Relaxed structures: Pm-3m BaZrO3(100) on I-42d CdSnAs2(100)

4 cells of BaZrO3(100) on 1 of CdSnAs2(100), with [011] along [010]; the film is strained by +3.2% and +1.1% in the plane and −0.8% along its normal. The learned potential PET-MAD placed the film on the substrate, for up to three pairs of terminations. DFT then relaxed up to 6 Å on each side of the interface, with the rest of the substrate held and the rest of the film rigid, and the same atoms of each slab alone.

The interface (32 As, 20 Ba, 16 Cd, 60 O, 16 Sn and 20 Zr atoms), relaxed in r2SCAN+rVV10:
164
Lattice="6.1211 0 0 0 11.989 0 0 0 57.6" pbc="T T F"
As 5.055 0.548 6.635
As 0.711 10.831 6.757
Sn 2.974 11.752 8.22
Sn 5.608 8.914 8.26
Cd 5.687 2.386 8.403
Cd 3.647 6.797 8.618
As 4.612 4.514 9.633
As 1.381 7.628 9.645
As 1.674 1.538 9.682
As 4.464 10.509 9.982
Cd 0.074 0.067 11.241
Sn 3.084 3.046 11.248
Sn 0.055 5.991 11.214
Cd 2.955 8.915 11.34
As 4.563 1.499 12.785
As 1.53 4.496 12.758
As 4.618 7.493 12.785
As 1.53 10.49 12.813
Sn 3.061 0 14.316
Cd 0 2.997 14.316
Cd 3.061 5.995 14.316
Sn 0 8.992 14.316
As 1.558 1.499 15.846
As 1.503 7.493 15.846
As 4.591 10.49 15.818
As 4.591 4.496 15.873
Cd 0 0 17.376
Sn 3.061 2.997 17.376
Sn 0 5.995 17.376
Cd 3.061 8.992 17.376
As 4.563 1.499 18.906
As 1.53 4.496 18.879
As 4.618 7.493 18.906
As 1.53 10.49 18.934
Sn 3.061 0 20.436
Cd 0 2.997 20.436
Cd 3.061 5.995 20.436
Sn 0 8.992 20.436
As 4.591 10.49 21.939
As 1.558 1.499 21.967
As 4.591 4.496 21.994
As 1.503 7.493 21.967
Cd 0 0 23.497
Sn 3.061 2.997 23.497
Sn 0 5.995 23.497
Cd 3.061 8.992 23.497
As 4.563 1.499 25.027
As 1.53 4.496 25
As 4.618 7.493 25.027
As 1.53 10.49 25.055
Cd 5.957 3.175 26.475
Cd 2.921 6.148 26.551
Sn 0.017 9.035 26.561
Sn 3.061 11.905 26.574
As 1.584 1.628 27.836
As 4.484 4.613 28.104
As 1.339 7.533 28.174
As 4.646 10.494 28.248
Sn 3.551 2.478 29.333
Cd 3.567 8.284 29.297
Cd 5.793 0.683 29.424
Sn 0.457 5.4 29.566
As 1.364 2.71 30.859
As 4.38 6.261 30.939
O 1.763 3.372 32.597
O 4.667 0.289 32.718
Ba 4.701 3.2 32.702
O 4.978 6.793 32.665
O 1.593 9.405 32.736
Ba 4.959 9.473 32.701
Ba 1.891 0.162 32.785
Ba 1.642 6.482 32.75
O 0.204 4.913 34.633
O 3.291 4.89 34.567
Zr 4.836 0.367 34.703
O 0.188 1.929 34.686
O 3.241 1.896 34.723
Zr 1.722 3.383 34.697
Zr 4.791 6.396 34.743
Zr 1.768 9.352 34.735
O 3.231 7.838 34.768
O 3.307 10.829 34.808
O 0.238 10.915 34.798
O 0.184 7.895 34.858
Ba 1.766 0.366 36.823
O 4.771 0.44 36.827
O 1.74 3.443 36.77
Ba 4.783 3.361 36.813
O 4.763 6.325 36.795
Ba 1.73 6.406 36.834
O 1.725 9.394 36.844
Ba 4.815 9.412 36.825
Zr 4.792 0.398 38.882
O 0.201 1.897 38.882
O 3.262 1.897 38.882
Zr 1.731 3.395 38.882
O 0.201 4.894 38.882
O 3.262 4.894 38.882
Zr 4.792 6.392 38.882
O 0.201 7.891 38.882
O 3.262 7.891 38.882
Zr 1.731 9.39 38.882
O 0.201 10.888 38.882
O 3.262 10.888 38.882
Ba 1.731 0.398 40.963
O 4.792 0.398 40.963
O 1.731 3.395 40.963
Ba 4.792 3.395 40.963
Ba 1.731 6.392 40.963
O 4.792 6.392 40.963
O 1.731 9.39 40.963
Ba 4.792 9.39 40.963
Zr 4.792 0.398 43.045
O 0.201 1.897 43.045
O 3.262 1.897 43.045
Zr 1.731 3.395 43.045
O 0.201 4.894 43.045
O 3.262 4.894 43.045
Zr 4.792 6.392 43.045
O 0.201 7.891 43.045
O 3.262 7.891 43.045
Zr 1.731 9.39 43.045
O 0.201 10.888 43.045
O 3.262 10.888 43.045
Ba 1.731 0.398 45.126
O 4.792 0.398 45.126
O 1.731 3.395 45.126
Ba 4.792 3.395 45.126
Ba 1.731 6.392 45.126
O 4.792 6.392 45.126
O 1.731 9.39 45.126
Ba 4.792 9.39 45.126
Zr 4.784 0.397 47.177
O 0.204 1.895 47.187
O 3.261 1.893 47.186
Zr 1.723 3.394 47.177
O 0.2 4.89 47.186
O 3.265 4.892 47.187
Zr 4.784 6.391 47.177
O 0.204 7.889 47.187
O 3.261 7.887 47.186
Zr 1.723 9.388 47.177
O 0.2 10.884 47.186
O 3.265 10.887 47.187
O 4.798 0.395 49.285
O 1.737 3.392 49.285
O 4.798 6.39 49.285
O 1.737 9.387 49.285
Ba 1.73 0.398 49.38
Ba 4.79 3.396 49.38
Ba 1.73 6.393 49.38
Ba 4.79 9.39 49.38
Zr 4.792 0.397 51.239
Zr 1.731 3.394 51.239
Zr 4.792 6.391 51.239
Zr 1.731 9.389 51.239
O 0.203 1.892 51.26
O 3.266 1.892 51.258
O 0.205 4.889 51.258
O 3.263 4.889 51.26
O 0.203 7.887 51.26
O 3.266 7.886 51.258
O 0.205 10.884 51.258
O 3.263 10.884 51.26

The strained slab of Pm-3m BaZrO3(100) alone (20 Ba, 60 O and 20 Zr atoms), relaxed in r2SCAN+rVV10:
100
Lattice="6.1211 0 0 0 11.989 0 0 0 32" pbc="T T F"
O 4.715 0.804 6.717
O 2.116 4.136 6.716
O 4.715 6.798 6.717
O 2.117 10.132 6.716
Ba 2.006 0.897 6.879
Ba 4.83 4.05 6.879
Ba 2.006 6.891 6.879
Ba 4.829 10.046 6.878
O 0.356 2.472 8.616
O 0.356 8.466 8.614
Zr 4.955 0.98 8.72
Zr 1.88 3.967 8.72
O 0.355 5.469 8.725
Zr 4.956 6.974 8.72
Zr 1.88 9.961 8.72
O 0.355 11.464 8.724
O 3.417 2.472 8.77
O 3.416 8.467 8.769
O 3.415 5.47 8.899
O 3.416 11.464 8.899
O 4.997 1.008 10.843
O 1.833 3.936 10.844
O 4.997 7.002 10.843
O 1.834 9.93 10.844
Ba 1.891 0.971 10.883
Ba 4.946 3.977 10.883
Ba 1.891 6.965 10.883
Ba 4.945 9.971 10.883
Zr 4.947 0.975 12.912
O 0.356 2.473 12.912
O 3.416 2.473 12.912
Zr 1.886 3.972 12.912
O 0.356 5.471 12.912
O 3.416 5.471 12.912
Zr 4.947 6.969 12.912
O 0.356 8.468 12.912
O 3.416 8.468 12.912
Zr 1.886 9.966 12.912
O 0.356 11.465 12.912
O 3.416 11.465 12.912
Ba 1.886 0.975 14.993
O 4.947 0.975 14.993
O 1.886 3.972 14.993
Ba 4.947 3.972 14.993
Ba 1.886 6.969 14.993
O 4.947 6.969 14.993
O 1.886 9.966 14.993
Ba 4.947 9.966 14.993
Zr 4.947 0.975 17.075
O 0.356 2.473 17.075
O 3.416 2.473 17.075
Zr 1.886 3.972 17.075
O 0.356 5.471 17.075
O 3.416 5.471 17.075
Zr 4.947 6.969 17.075
O 0.356 8.468 17.075
O 3.416 8.468 17.075
Zr 1.886 9.966 17.075
O 0.356 11.465 17.075
O 3.416 11.465 17.075
Ba 1.886 0.975 19.156
O 4.947 0.975 19.156
O 1.886 3.972 19.156
Ba 4.947 3.972 19.156
Ba 1.886 6.969 19.156
O 4.947 6.969 19.156
O 1.886 9.966 19.156
Ba 4.947 9.966 19.156
Zr 4.938 0.973 21.207
O 0.359 2.472 21.217
O 3.416 2.47 21.217
Zr 1.878 3.97 21.207
O 0.355 5.467 21.217
O 3.419 5.469 21.217
Zr 4.938 6.968 21.207
O 0.359 8.466 21.217
O 3.416 8.464 21.217
Zr 1.878 9.965 21.207
O 0.355 11.461 21.217
O 3.419 11.463 21.217
O 4.952 0.972 23.315
O 1.892 3.969 23.315
O 4.952 6.966 23.315
O 1.892 9.963 23.315
Ba 1.885 0.975 23.41
Ba 4.945 3.972 23.41
Ba 1.885 6.97 23.41
Ba 4.945 9.967 23.41
Zr 4.946 0.974 25.27
O 0.357 2.469 25.29
O 3.42 2.469 25.288
Zr 1.886 3.971 25.27
O 0.36 5.466 25.288
O 3.418 5.466 25.29
Zr 4.946 6.968 25.27
O 0.357 8.463 25.29
O 3.42 8.463 25.288
Zr 1.886 9.965 25.27
O 0.36 11.46 25.288
O 3.418 11.461 25.29

The interface (32 As, 20 Ba, 16 Cd, 60 O, 16 Sn and 20 Zr atoms), relaxed in r2SCAN+rVV10:
164
Lattice="6.1211 0 0 0 11.989 0 0 0 60.48" pbc="T T F"
As 5.055 0.548 7.748
As 0.711 10.831 7.87
Sn 2.974 11.752 9.333
Sn 5.608 8.914 9.374
Cd 5.687 2.386 9.517
Cd 3.647 6.797 9.732
As 4.612 4.514 10.746
As 1.674 1.538 10.795
As 1.381 7.628 10.759
As 4.464 10.509 11.095
Sn 0.055 5.991 12.328
Cd 0.074 0.067 12.354
Sn 3.084 3.046 12.362
Cd 2.955 8.915 12.454
As 4.563 1.499 13.899
As 1.53 4.496 13.871
As 4.618 7.493 13.899
As 1.53 10.49 13.926
Sn 3.061 0 15.429
Cd 0 2.997 15.429
Cd 3.061 5.995 15.429
Sn 0 8.992 15.429
As 4.591 10.49 16.932
As 1.558 1.499 16.959
As 4.591 4.496 16.987
As 1.503 7.493 16.959
Cd 0 0 18.49
Sn 3.061 2.997 18.49
Sn 0 5.995 18.49
Cd 3.061 8.992 18.49
As 4.563 1.499 20.02
As 1.53 4.496 19.992
As 4.618 7.493 20.02
As 1.53 10.49 20.047
Sn 3.061 0 21.55
Cd 0 2.997 21.55
Cd 3.061 5.995 21.55
Sn 0 8.992 21.55
As 1.558 1.499 23.08
As 4.591 4.496 23.108
As 1.503 7.493 23.08
As 4.591 10.49 23.053
Cd 0 0 24.611
Sn 3.061 2.997 24.611
Sn 0 5.995 24.611
Cd 3.061 8.992 24.611
As 4.563 1.499 26.141
As 1.53 4.496 26.113
As 4.618 7.493 26.141
As 1.53 10.49 26.168
Cd 0.047 2.986 27.638
Cd 3.027 6.034 27.658
Sn 6.099 9.049 27.695
Sn 3.017 11.964 27.674
As 4.596 4.484 29.084
As 1.615 1.53 29.205
As 1.429 7.474 29.208
As 4.522 10.495 29.291
Cd 5.563 0.703 30.424
Sn 3.477 2.698 30.668
Sn 0.182 5.646 30.655
Cd 3.316 8.47 30.656
As 1.887 4.258 32.022
As 5.336 7.667 32.139
O 4.972 7.304 33.903
O 5.144 1.358 34.043
Zr 0.424 2.905 34.147
Zr 3.337 5.748 34.147
O 1.993 7.348 34.147
Zr 0.637 9.045 34.1
O 2.112 10.381 34.125
O 5.155 10.384 34.125
Zr 3.603 11.974 34.142
O 2.08 1.385 34.174
O 5.028 4.337 34.158
O 1.975 4.384 34.771
Ba 3.631 8.876 36.013
O 0.334 2.728 36.147
Ba 0.371 5.945 36.089
O 3.707 6.052 36.115
O 0.421 8.821 36.08
Ba 0.512 11.931 36.077
O 3.64 11.915 36.1
Ba 3.563 2.859 36.156
O 2.029 1.385 38.197
Zr 0.484 2.897 38.204
O 2.019 4.392 38.159
O 5.074 4.39 38.211
Zr 3.538 5.907 38.195
O 2.012 7.386 38.21
Zr 0.495 8.886 38.202
O 2.029 10.379 38.157
O 5.09 10.384 38.201
Zr 3.567 11.877 38.222
O 5.079 1.372 38.285
O 5.082 7.405 38.262
O 0.491 2.892 40.266
Ba 3.552 2.892 40.266
Ba 0.491 5.889 40.266
O 3.552 5.889 40.266
O 0.491 8.886 40.266
Ba 3.552 8.886 40.266
Ba 0.491 11.883 40.266
O 3.552 11.883 40.266
O 2.021 1.393 42.347
O 5.082 1.393 42.347
Zr 0.491 2.892 42.347
O 2.021 4.39 42.347
O 5.082 4.39 42.347
Zr 3.552 5.889 42.347
O 2.021 7.387 42.347
O 5.082 7.387 42.347
Zr 0.491 8.886 42.347
O 2.021 10.385 42.347
O 5.082 10.385 42.347
Zr 3.552 11.883 42.347
O 0.491 2.892 44.429
Ba 3.552 2.892 44.429
Ba 0.491 5.889 44.429
O 3.552 5.889 44.429
O 0.491 8.886 44.429
Ba 3.552 8.886 44.429
Ba 0.491 11.883 44.429
O 3.552 11.883 44.429
O 2.021 1.393 46.51
O 5.082 1.393 46.51
Zr 0.491 2.892 46.51
O 2.021 4.39 46.51
O 5.082 4.39 46.51
Zr 3.552 5.889 46.51
O 2.021 7.387 46.51
O 5.082 7.387 46.51
Zr 0.491 8.886 46.51
O 2.021 10.385 46.51
O 5.082 10.385 46.51
Zr 3.552 11.883 46.51
Ba 3.558 2.894 48.545
Ba 0.497 5.891 48.545
Ba 3.558 8.889 48.545
Ba 0.497 11.886 48.545
O 0.489 2.888 48.575
O 3.549 5.885 48.575
O 0.489 8.882 48.575
O 3.549 11.879 48.575
O 2.019 1.39 50.685
O 5.082 1.391 50.686
Zr 0.497 2.894 50.717
O 2.022 4.388 50.686
O 5.08 4.387 50.685
Zr 3.558 5.891 50.717
O 2.019 7.385 50.685
O 5.082 7.385 50.686
Zr 0.497 8.889 50.717
O 2.022 10.383 50.686
O 5.08 10.382 50.685
Zr 3.558 11.886 50.717
Ba 3.57 2.901 52.545
Ba 0.509 5.898 52.545
Ba 3.57 8.895 52.545
Ba 0.509 11.892 52.545
O 0.478 2.879 52.732
O 3.538 5.876 52.732
O 0.478 8.874 52.732
O 3.538 11.871 52.732

The strained slab of Pm-3m BaZrO3(100) alone (20 Ba, 60 O and 20 Zr atoms), relaxed in r2SCAN+rVV10:
100
Lattice="6.1211 0 0 0 11.989 0 0 0 32" pbc="T T F"
O 2.024 1.369 6.708
O 5.082 1.371 6.707
Zr 0.484 2.877 6.724
O 2.022 4.368 6.707
O 5.084 4.366 6.707
Zr 3.544 5.873 6.724
O 2.024 7.364 6.708
O 5.083 7.365 6.707
Zr 0.484 8.871 6.724
O 2.022 10.363 6.707
O 5.085 10.361 6.707
Zr 3.544 11.868 6.724
Ba 3.548 2.876 8.581
Ba 0.486 5.873 8.582
Ba 3.547 8.87 8.582
Ba 0.486 11.867 8.581
O 0.489 2.87 8.676
O 3.551 5.866 8.676
O 0.49 8.864 8.676
O 3.552 11.861 8.676
O 2.018 1.371 10.775
O 5.079 1.373 10.776
Zr 0.486 2.874 10.782
O 2.02 4.369 10.776
O 5.08 4.37 10.776
Zr 3.546 5.871 10.782
O 2.018 7.366 10.775
O 5.079 7.368 10.775
Zr 0.486 8.868 10.782
O 2.02 10.364 10.775
O 5.08 10.364 10.776
Zr 3.546 11.866 10.782
O 0.488 2.873 12.833
Ba 3.549 2.873 12.833
Ba 0.488 5.87 12.833
O 3.549 5.87 12.833
O 0.488 8.867 12.833
Ba 3.549 8.867 12.833
Ba 0.488 11.865 12.833
O 3.549 11.865 12.833
O 2.019 1.374 14.915
O 5.079 1.374 14.915
Zr 0.488 2.873 14.915
O 2.019 4.372 14.915
O 5.079 4.372 14.915
Zr 3.549 5.87 14.915
O 2.019 7.369 14.915
O 5.079 7.369 14.915
Zr 0.488 8.867 14.915
O 2.019 10.366 14.915
O 5.079 10.366 14.915
Zr 3.549 11.865 14.915
O 0.488 2.873 16.996
Ba 3.549 2.873 16.996
Ba 0.488 5.87 16.996
O 3.549 5.87 16.996
O 0.488 8.867 16.996
Ba 3.549 8.867 16.996
Ba 0.488 11.865 16.996
O 3.549 11.865 16.996
O 2.019 1.374 19.078
O 5.079 1.374 19.078
Zr 0.488 2.873 19.078
O 2.019 4.372 19.078
O 5.079 4.372 19.078
Zr 3.549 5.87 19.078
O 2.019 7.369 19.078
O 5.079 7.369 19.078
Zr 0.488 8.867 19.078
O 2.019 10.366 19.078
O 5.079 10.366 19.078
Zr 3.549 11.865 19.078
O 0.486 2.869 21.143
Ba 3.555 2.876 21.113
Ba 0.495 5.873 21.113
O 3.547 5.866 21.143
O 0.486 8.863 21.143
Ba 3.555 8.87 21.113
Ba 0.495 11.867 21.113
O 3.547 11.861 21.143
O 2.017 1.371 23.252
O 5.08 1.372 23.253
Zr 0.494 2.876 23.285
O 2.019 4.369 23.253
O 5.077 4.369 23.252
Zr 3.555 5.873 23.285
O 2.017 7.366 23.252
O 5.08 7.367 23.253
Zr 0.494 8.87 23.285
O 2.019 10.364 23.253
O 5.077 10.363 23.252
Zr 3.555 11.867 23.285
Ba 3.567 2.882 25.112
Ba 0.506 5.879 25.112
Ba 3.567 8.876 25.112
Ba 0.506 11.874 25.112
O 0.475 2.861 25.3
O 3.535 5.858 25.3
O 0.475 8.855 25.3
O 3.535 11.852 25.3
